Relaxed surfaces of BaLiCuS2 (Fddd)

Miller indices refer to the conventional cell with roughly a = 7.8 Å, b = 7.8 Å, c = 25.4 Å. A slab's termination, or an adsorbate's site, needn't be the most stable one. Unless it was free, the lattice is the bulk crystal's, which may come from another functional.

A (013) slab (16 Ba, 16 Cu, 16 Li and 32 S atoms), relaxed in r2SCAN:
80
Lattice="7.8383 0 0 0 17.3366 0 0 0 25.8824" pbc="T T F"
Li 0.992 4.605 7.84
Li 6.846 13.273 7.84
S 1.005 2.229 8.38
S 4.86 2.287 8.403
Cu 4.809 4.635 8.405
S 6.833 10.897 8.38
S 2.978 10.955 8.403
Cu 3.03 13.304 8.405
S 6.81 5.739 8.687
S 2.878 5.783 8.716
Ba 4.91 8.443 8.725
S 1.029 14.408 8.687
S 4.96 14.451 8.716
Ba 2.929 17.112 8.725
Ba 0.98 8.554 8.8
Ba 6.858 17.223 8.8
Li 6.873 3.334 9.209
Li 0.965 12.003 9.209
Cu 2.902 3.247 9.321
Cu 4.936 11.915 9.321
Cu 0.98 2.053 10.739
Cu 6.858 10.721 10.739
Li 4.888 2.097 10.786
Li 2.951 10.765 10.786
S 2.928 8.366 11.31
S 6.864 8.365 11.275
S 0.974 17.033 11.275
S 4.91 17.035 11.31
Ba 0.985 5.669 11.378
Ba 6.853 14.337 11.378
Ba 4.855 5.706 11.54
Ba 2.983 14.375 11.54
S 2.902 3.104 11.736
S 6.881 3.065 11.714
S 0.957 11.733 11.714
S 4.936 11.772 11.736
Li 2.939 0.757 12.237
Cu 6.863 0.752 12.221
Cu 0.975 9.421 12.221
Li 4.899 9.425 12.237
Li 6.859 8.029 13.646
Li 0.98 16.698 13.646
Cu 2.944 8.034 13.661
Cu 4.895 16.702 13.661
S 6.821 5.682 14.147
S 1.017 14.351 14.147
S 2.962 5.722 14.168
S 4.876 14.39 14.168
Ba 0.936 3.08 14.342
Ba 6.902 11.748 14.342
Ba 4.904 3.117 14.504
Ba 2.934 11.786 14.504
S 2.945 0.422 14.607
S 6.847 0.42 14.573
S 0.991 9.088 14.573
S 4.894 9.09 14.607
Li 0.968 6.69 15.096
Cu 4.9 6.733 15.144
Cu 2.939 15.401 15.144
Li 6.87 15.358 15.096
Cu 6.821 5.54 16.561
Cu 1.017 14.208 16.561
Li 2.954 5.452 16.673
Li 4.885 14.12 16.673
Ba 4.899 0.232 17.082
Ba 2.939 8.9 17.082
Ba 0.991 0.343 17.157
S 2.891 3.047 17.195
S 6.797 3.004 17.166
Ba 6.848 9.011 17.157
S 1.041 11.672 17.166
S 4.948 11.715 17.195
Cu 0.889 4.151 17.477
S 0.941 6.5 17.48
S 4.925 6.557 17.503
Cu 6.949 12.819 17.477
S 2.914 15.226 17.503
S 6.897 15.168 17.48
Li 4.911 4.181 18.043
Li 2.927 12.85 18.043

A (103) slab (16 Ba, 16 Cu, 16 Li and 32 S atoms), relaxed in r2SCAN:
80
Lattice="7.8386 0 0 0 17.3363 0 0 0 25.8792" pbc="T T F"
Li 2.936 0.56 7.856
Li 0.983 9.228 7.856
Cu 6.939 0.589 8.394
S 0.993 6.851 8.385
S 4.87 6.907 8.391
Cu 4.819 9.257 8.394
S 2.926 15.52 8.385
S 6.887 15.576 8.391
S 1.04 1.722 8.726
S 4.95 1.698 8.689
S 2.879 10.39 8.726
S 6.808 10.366 8.689
Ba 6.866 4.412 8.771
Ba 2.941 4.497 8.756
Ba 4.892 13.08 8.771
Ba 0.979 13.165 8.756
Li 6.87 7.942 9.212
Li 4.888 16.61 9.212
Cu 2.898 7.898 9.312
Cu 1.022 16.567 9.312
Cu 0.971 6.684 10.746
Cu 2.948 15.352 10.746
Li 4.901 6.716 10.772
Li 6.857 15.384 10.772
S 0.967 4.324 11.277
S 4.912 4.318 11.302
S 2.953 12.993 11.277
S 6.846 12.986 11.302
Ba 2.949 1.594 11.433
Ba 0.97 10.262 11.433
Ba 6.857 1.693 11.497
Ba 4.901 10.361 11.497
S 2.913 7.716 11.725
S 6.878 7.69 11.729
S 1.007 16.384 11.725
S 4.88 16.358 11.729
Li 2.93 5.37 12.235
Cu 6.87 5.375 12.218
Li 0.989 14.038 12.235
Cu 4.888 14.043 12.218
Li 0.989 3.992 13.644
Li 2.93 12.66 13.644
Cu 4.888 3.987 13.661
Cu 6.87 12.656 13.661
S 1.007 1.646 14.154
S 4.88 1.672 14.15
S 2.913 10.315 14.154
S 6.878 10.34 14.15
Ba 4.901 7.669 14.382
Ba 0.97 7.769 14.447
Ba 6.857 16.337 14.382
Ba 2.949 16.437 14.447
S 2.953 5.038 14.602
S 6.846 5.045 14.577
S 0.967 13.706 14.602
S 4.912 13.713 14.577
Li 6.857 2.646 15.107
Cu 2.948 2.679 15.133
Cu 0.971 11.347 15.133
Li 4.901 11.315 15.107
Cu 1.022 1.464 16.567
Cu 2.898 10.132 16.567
Li 4.888 1.421 16.667
Li 6.87 10.089 16.667
Ba 0.979 4.866 17.123
Ba 4.892 4.951 17.109
Ba 2.941 13.534 17.123
Ba 6.866 13.619 17.109
S 2.879 7.641 17.154
S 6.808 7.664 17.19
S 1.04 16.309 17.154
S 4.95 16.332 17.19
Cu 6.939 0.105 17.485
S 2.926 2.511 17.494
S 6.887 2.455 17.489
Cu 4.819 8.773 17.485
S 4.87 11.123 17.489
S 0.993 11.179 17.494
Li 2.936 0.135 18.024
Li 0.983 8.803 18.024

A (102) slab (16 Ba, 16 Cu, 16 Li and 32 S atoms), relaxed in r2SCAN:
80
Lattice="7.8386 0 0 3.9193 14.9583 0 0 0 29.151" pbc="T T F"
Li 2.943 0.305 7.888
Ba 6.904 3.796 8.16
Cu 6.912 0.333 8.465
S 4.982 1.481 8.534
S 0.989 1.499 8.576
S 10.791 13.041 8.898
S 6.837 13.054 8.891
Li 8.795 14.243 9.524
Li 4.854 7.035 9.608
Cu 4.961 14.262 9.612
Ba 4.893 10.856 9.726
Ba 8.796 10.789 9.75
Cu 8.67 7.102 10.042
S 6.779 8.282 9.971
S 2.854 8.193 10.156
S 4.953 4.779 10.385
S 8.761 4.814 10.396
Ba 2.974 2.322 10.839
Li 2.941 5.943 11.084
Cu 6.86 13.39 11.241
Cu 6.825 5.796 11.268
Li 10.783 13.38 11.277
Ba 6.875 2.027 11.385
S 8.805 14.532 11.999
S 4.922 14.558 12.007
S 2.938 11.173 12.3
S 6.874 11.166 12.272
Cu 4.894 4.925 12.809
Li 8.834 4.944 12.816
Ba 4.905 8.619 12.911
Ba 8.857 8.723 12.973
Li 4.91 12.381 13.017
Cu 8.81 12.39 12.989
S 2.974 6.125 13.559
S 6.854 6.17 13.567
S 4.884 2.747 13.727
S 0.999 2.738 13.787
Ba 2.946 0.296 14.387
Cu 2.949 3.919 14.463
Li 6.857 3.915 14.477
Li 6.857 11.335 14.674
Cu 10.788 11.33 14.689
Ba 10.784 14.954 14.764
S 4.884 12.503 15.424
S 8.837 12.512 15.364
S 2.974 9.125 15.592
S 6.854 9.08 15.584
Li 4.91 2.869 16.134
Cu 0.972 2.859 16.162
Ba 8.857 6.527 16.178
Ba 4.905 6.631 16.24
Cu 4.894 10.324 16.342
Li 8.834 10.305 16.335
S 2.938 4.077 16.851
S 6.874 4.083 16.879
S 4.922 0.692 17.144
S 0.966 0.718 17.152
Ba 6.875 13.223 17.766
Li 2.944 1.869 17.874
Cu 6.86 1.86 17.91
Cu 6.825 9.454 17.883
Li 2.941 9.306 18.067
Ba 10.813 12.928 18.312
S 8.761 10.436 18.755
S 4.953 10.471 18.766
S 2.854 7.056 18.995
Cu 8.67 8.147 19.109
S 6.779 6.968 19.18
Ba 4.893 4.393 19.425
Ba 8.796 4.461 19.401
Cu 4.961 0.988 19.539
Li 4.854 8.215 19.543
Li 0.956 1.006 19.627
S 2.953 2.208 20.253
S 6.837 2.196 20.26
S 4.982 13.768 20.617
S 8.828 13.751 20.575
Cu 6.912 14.917 20.686
Ba 6.904 11.454 20.991
Li 10.782 14.945 21.263

A (012) slab (16 Ba, 16 Cu, 16 Li and 32 S atoms), relaxed in r2SCAN with the first 30 atoms held:
80
Lattice="7.8383 0 0 -3.9191 14.9584 0 0 0 29.1537" pbc="T T F"
S 0.963 2.997 12.167
S 4.916 2.983 12.189
Ba 2.969 0.436 12.908
Ba 6.829 0.436 12.908
Cu -0.98 4.177 12.908
Li 2.939 4.177 12.908
Li -0.98 11.654 12.907
Cu 2.939 11.654 12.907
S -2.956 12.834 13.649
S 0.997 12.848 13.626
S 2.956 9.449 13.836
S -0.997 9.436 13.858
Li 0.98 3.148 14.576
Cu 4.899 3.148 14.576
Ba 0.95 6.889 14.577
Ba 4.929 6.889 14.577
Li 0.98 10.629 14.577
Cu 4.899 10.629 14.578
S -0.997 4.342 15.295
S 2.956 4.328 15.318
S 0.997 0.93 15.528
S 4.882 0.943 15.505
Cu 2.939 2.123 16.247
Li 6.858 2.123 16.246
Cu -0.98 9.6 16.245
Li 2.939 9.601 16.245
Ba -1.01 13.341 16.246
Ba 2.969 13.341 16.246
S 0.963 10.78 16.987
S 4.916 10.794 16.964
Li 0.974 7.01 7.918
Ba 0.908 10.678 8.228
Cu 4.848 7.194 8.406
S -0.969 8.288 8.558
S 2.834 8.289 8.597
S 1.006 4.838 8.845
S 4.871 4.921 8.844
Li -0.948 6.085 9.494
Ba 2.948 2.605 9.631
Cu 2.885 6.084 9.57
Li 2.999 13.791 9.638
Ba 6.869 2.675 9.704
S 4.98 0.085 9.906
Cu -0.798 13.826 10.037
S -2.835 14.927 10.178
S 2.899 11.55 10.455
S -0.935 11.572 10.471
Ba 4.87 9.112 10.957
Cu 1.008 5.189 11.202
Li 4.895 5.245 11.218
Li -2.94 12.711 11.162
Ba 1.012 8.724 11.305
Cu 1.007 12.469 11.341
S -0.947 6.344 11.969
S 2.932 6.375 11.987
S -0.948 7.421 17.193
S 2.913 7.386 17.18
Ba 4.858 4.909 17.743
Cu 1.025 1.127 17.9
Li 4.881 1.086 17.933
Li 4.894 8.557 17.93
Cu 0.994 8.566 17.964
Ba 0.988 4.743 18.3
S 2.971 2.277 18.666
S 6.843 2.254 18.689
S -2.914 13.8 18.98
Cu 6.908 0.001 19.124
S 1.009 13.83 19.099
Ba -0.96 11.126 19.436
Li 2.91 0.057 19.511
Ba 2.933 11.191 19.502
Cu 2.888 7.724 19.568
Li -0.941 7.727 19.661
S 1.015 8.926 20.322
S 4.882 8.939 20.299
S -1.036 5.54 20.639
S 2.956 5.507 20.62
Cu 4.861 6.681 20.704
Ba 4.942 3.255 20.995
Li 1.006 6.705 21.3
